Relaxed structures from a DFT study of interstitial H in amorphous In-Ga-Zn oxide (In:Ga:Zn = 3:2:1)

They can include metastable forms and reference structures, such as a clean host or a free molecule. Learned potentials proposed many of the starting structures, and made any amorphous part.

A periodic cell (Ga24HIn36O102Zn12, charge -1), relaxed in HSE06:
175
Lattice="13.0773 0 0 0 13.0773 0 0 0 13.0773" pbc="T T T"
O 7.222 1.127 0.045
In 1.085 3.842 0.274
O 3.614 12.529 0.38
O 5.321 6.761 0.487
In 10.607 9.371 0.575
O 0.869 10.522 0.608
Ga 11.884 1.2 0.694
In 8.661 12.777 0.837
In 8.985 5.131 0.913
O 12.601 8.2 0.908
O 3.202 8.91 1.036
O 2.905 4.78 1.052
O 2.033 2.115 1.202
O 7.527 11.151 1.346
O 0.156 0.109 1.414
Ga 1.294 8.804 1.531
O 4.934 1.497 1.551
Zn 7.712 8.429 1.554
In 6.801 2.471 1.699
O 5.403 4.063 1.787
H 2.543 11.211 1.915
O 0.164 4.553 1.998
O 11.385 2.293 2.117
O 10.48 5.859 2.119
O 10.938 10.861 2.077
O 8.56 3.518 2.209
O 7.876 6.548 2.164
In 12.427 6.465 2.199
In 3.597 2.958 2.327
In 12.93 11.327 2.347
O 1.398 7.052 2.369
O 6.085 9.188 2.401
Zn 4.214 12.875 2.377
In 5.971 5.914 2.504
O 9.548 8.642 2.458
O 9.013 0.593 2.623
Ga 2.682 5.777 2.606
Ga 4.31 8.618 2.557
O 2.598 11.734 2.719
Ga 9.705 2.256 2.849
Zn 1.366 0.733 3.002
Ga 12.591 3.312 3.133
O 4.194 6.81 3.09
O 0.753 9.609 3.132
Ga 6.782 10.84 3.171
O 5.87 12.473 3.325
Ga 10.02 10.084 3.524
O 3.229 1.13 3.64
O 6.734 2.219 3.84
In 9.533 6.836 3.754
O 0.71 2.254 3.931
O 2.96 4.354 3.85
O 8.557 11.071 4.005
O 3.687 9.361 4.112
O 0.454 12.328 4.136
O 11.851 7.013 4.21
O 6.285 5.091 4.415
Zn 2.142 10.616 4.419
Zn 9.21 12.967 4.432
Ga 6.283 0.641 4.621
O 11.743 3.923 4.594
Zn 12.856 8.694 4.597
O 9.444 2.283 4.656
In 7.845 3.756 4.824
O 11.196 9.759 4.883
O 6.242 10.391 5.006
Zn 1.812 3.322 5.084
O 9.225 5.334 5.195
Ga 3.332 0.526 5.354
O 8.778 8.201 5.377
Ga 4.904 9.267 5.488
O 10.804 13.013 5.497
In 4.744 5.728 5.568
Ga 12.632 12.77 5.605
O 5.742 7.618 5.697
O 7.661 13.063 5.743
In 11.908 5.533 5.835
O 2.984 11.894 5.826
O 5.014 1.005 5.908
O 1.1 9.502 5.854
In 11.024 2.351 5.952
Zn 7.753 10.922 6.009
O 2.971 6.454 6.114
O 2.491 1.813 6.446
Ga 7.355 7.88 6.51
O 12.731 1.315 6.55
In 10.334 8.934 6.604
Zn 2.361 8.153 6.704
O 0.949 3.828 6.784
O 0.277 6.626 6.784
O 7.986 3.275 6.929
O 3.916 9.453 7.071
O 9.352 10.796 7.15
O 12.627 11.735 7.145
O 11.021 3.962 7.234
O 4.931 4.34 7.211
O 10.816 6.926 7.24
Zn 1.767 5.459 7.282
In 9.41 5.263 7.4
In 7.861 1.14 7.467
Ga 0.505 10.163 7.497
Ga 3.506 11.323 7.506
Ga 0.934 2.154 7.551
In 4.225 2.207 7.594
O 7.137 9.344 7.643
O 9.943 1.251 7.718
O 7.77 6.477 7.67
In 10.708 12.359 7.684
O 11.923 9.253 8.013
Zn 6.598 3.714 8.127
Ga 12.56 7.444 8.227
O 1.248 8.528 8.379
O 3.693 0.238 8.539
O 6.077 1.665 8.452
O 1.917 11.083 8.518
O 5.06 11.242 8.527
O 2.403 5.981 8.986
O 5.399 7.19 8.987
In 5.443 9.262 9.032
O 7.554 12.647 8.955
In 8.386 10.586 9.109
Ga 5.521 12.939 9.114
O 0.897 1.396 9.248
O 3.584 3.306 9.224
In 4.345 5.329 9.181
In 10.318 2.631 9.253
Ga 7.053 6.553 9.36
O 9.661 4.71 9.481
O 10.385 11.557 9.606
O 6.493 4.772 9.705
O 9.591 8.96 9.784
O 12.485 6.683 9.918
Zn 11.314 9.815 9.92
In 2.078 12.775 9.876
O 12.115 3.332 10.022
In 2.055 9.245 10.126
O 8.432 2.396 10.22
O 11.109 0.884 10.424
O 6.966 9.832 10.427
Ga 12.749 1.709 10.721
In 1.658 5.668 10.824
O 4.072 9.013 10.767
O 13.067 9.555 10.815
Ga 3.244 2.761 10.895
In 11.405 5.084 10.86
O 7.997 6.695 10.888
In 7.695 0.685 10.972
In 8.189 4.368 11.048
O 5.731 13.052 10.962
O 2.949 0.996 11.345
O 3.921 5.7 11.31
Ga 9.033 8.126 11.3
O 2.329 11.039 11.262
O 1.779 3.691 11.404
Ga 10.534 12.421 11.374
O 0.443 12.789 11.464
O 1.821 7.655 11.674
O 8.621 12.074 11.791
In 12.742 7.673 11.908
O 4.733 2.917 11.97
Ga 0.218 10.994 12.023
O 9.943 4.65 12.234
O 13.059 5.537 12.229
O 10.668 7.843 12.172
O 11.36 10.923 12.21
In 3.889 7.57 12.33
In 6.932 10.523 12.412
In 4.084 10.738 12.392
In 4.941 0.945 12.621
O 12.931 2.127 12.567
In 5.115 4.764 12.831
O 7.243 4.407 12.891
O 8.443 9.043 12.861
In 1.748 0.463 13.034
O 10.464 0.364 13.065

A periodic cell (Ga24In36O102Zn12), relaxed in r2SCAN:
174
Lattice="13.0773 0 0 0 13.0773 0 0 0 13.0773" pbc="T T T"
In 1.114 3.876 0.288
O 3.66 12.424 0.322
O 0.999 10.413 0.432
O 5.35 6.723 0.49
In 10.679 9.37 0.594
Ga 11.885 1.223 0.683
In 8.668 12.876 0.781
In 8.961 5.151 0.922
O 12.614 8.169 0.929
O 2.947 4.821 1.043
O 3.193 8.847 1.092
O 2.103 2.156 1.179
O 7.315 11.323 1.15
O 0.153 0.127 1.353
O 4.945 1.391 1.524
Zn 7.736 8.446 1.538
Ga 1.271 8.704 1.6
In 6.808 2.419 1.706
O 5.406 4.015 1.8
O 11.391 2.281 2.136
O 0.214 4.523 2.059
O 10.463 5.853 2.142
O 11.085 10.877 2.058
In 12.416 6.411 2.238
O 7.879 6.598 2.169
O 8.514 3.583 2.284
O 6.086 9.243 2.329
In 0.072 11.355 2.295
In 3.652 2.902 2.378
O 1.397 7.003 2.43
O 9.559 8.697 2.447
Zn 4.109 12.771 2.378
In 5.981 5.895 2.471
O 8.905 0.692 2.578
Ga 2.709 5.753 2.629
Ga 4.339 8.623 2.622
O 2.387 11.883 2.662
Ga 9.71 2.323 2.843
Zn 1.498 0.598 3.097
O 4.213 6.822 3.12
O 0.762 9.577 3.132
Ga 12.653 3.232 3.156
Ga 6.739 10.848 3.169
O 5.796 12.437 3.342
Ga 10.089 10.161 3.479
O 3.38 1.195 3.711
O 6.648 2.232 3.85
In 9.523 6.875 3.771
O 0.818 2.189 3.903
O 3.035 4.369 3.896
O 8.553 11.13 3.852
O 3.709 9.445 4.119
O 11.827 7.028 4.231
O 0.408 12.284 4.2
Zn 2.153 10.741 4.343
O 6.313 5.143 4.406
Zn 9.185 13.047 4.384
Ga 6.233 0.638 4.61
O 9.397 2.264 4.645
O 11.752 3.859 4.588
Zn 12.847 8.713 4.61
In 7.833 3.772 4.792
O 11.186 9.785 4.886
O 6.299 10.341 5.014
Zn 1.849 3.319 5.079
O 9.261 5.337 5.211
Ga 3.376 0.559 5.408
O 8.73 8.212 5.393
In 4.699 5.715 5.508
Ga 4.897 9.292 5.525
O 10.759 13.029 5.484
Ga 12.59 12.764 5.633
O 5.693 7.625 5.739
O 7.653 13.059 5.697
In 11.886 5.496 5.829
O 1.103 9.542 5.827
O 3.02 11.913 5.815
Zn 7.814 10.98 5.922
O 5.071 0.977 6.015
In 10.981 2.32 5.95
O 2.935 6.48 6.067
O 2.503 1.852 6.465
Ga 7.314 7.897 6.535
O 12.714 1.321 6.56
Zn 2.332 8.175 6.643
In 10.323 8.923 6.587
O 0.909 3.864 6.733
O 0.257 6.638 6.755
O 7.946 3.29 6.908
O 3.9 9.458 7.102
O 9.324 10.794 7.116
O 4.926 4.375 7.218
Zn 1.759 5.48 7.247
O 12.583 11.743 7.182
O 10.968 3.934 7.258
O 10.794 6.918 7.26
In 7.795 1.158 7.436
In 9.366 5.297 7.412
Ga 0.918 2.197 7.534
Ga 0.485 10.178 7.472
Ga 3.487 11.338 7.497
In 4.245 2.234 7.632
O 9.885 1.268 7.693
O 7.676 6.481 7.708
O 7.096 9.305 7.744
In 10.663 12.391 7.694
O 11.91 9.236 7.995
Zn 6.617 3.778 8.135
Ga 12.548 7.427 8.218
O 1.251 8.531 8.344
O 1.896 11.104 8.475
O 5.029 11.255 8.54
O 3.694 0.265 8.563
O 6.078 1.691 8.568
O 2.4 6.034 8.947
O 7.541 12.639 8.921
In 5.378 9.314 9.071
In 8.349 10.59 9.065
O 0.887 1.457 9.235
In 10.34 2.707 9.177
O 3.509 3.327 9.219
In 4.323 5.324 9.181
Ga 5.506 12.934 9.156
O 5.311 7.28 9.259
Ga 7.008 6.613 9.421
O 9.652 4.796 9.5
O 10.375 11.54 9.594
O 6.454 4.816 9.717
O 9.528 8.964 9.802
In 2.017 12.823 9.818
O 12.541 6.645 9.91
Zn 11.274 9.786 9.865
O 12.133 3.381 10.017
O 8.437 2.47 10.137
In 2.026 9.221 10.102
O 11.095 0.924 10.347
O 6.885 9.909 10.471
Ga 12.734 1.746 10.727
In 1.595 5.629 10.756
O 12.987 9.501 10.765
In 7.704 0.769 10.898
Ga 3.241 2.741 10.895
In 11.387 5.101 10.899
O 7.962 6.713 10.955
O 5.818 12.901 11.011
In 8.174 4.389 11.056
O 2.045 11.07 11.134
O 4.032 9.277 11.204
O 2.96 0.96 11.341
O 3.886 5.638 11.31
Ga 9.074 8.09 11.331
Ga 10.574 12.47 11.322
O 1.767 3.666 11.397
O 0.353 12.893 11.447
O 1.843 7.647 11.627
O 8.676 12.15 11.717
O 4.771 2.858 11.919
In 12.767 7.67 11.912
Ga 0.156 11.029 11.894
O 10.687 7.79 12.194
O 11.356 10.959 12.204
O 9.933 4.617 12.264
O 13.067 5.542 12.266
In 3.922 7.49 12.307
In 7.205 10.67 12.284
In 4.961 0.87 12.593
O 12.921 2.193 12.58
In 5.084 4.698 12.84
In 3.124 10.553 12.845
O 7.228 4.403 12.909
O 8.507 9.082 12.873
O 10.467 0.424 13.01
In 1.723 0.542 13.03
O 7.259 1.206 13.041
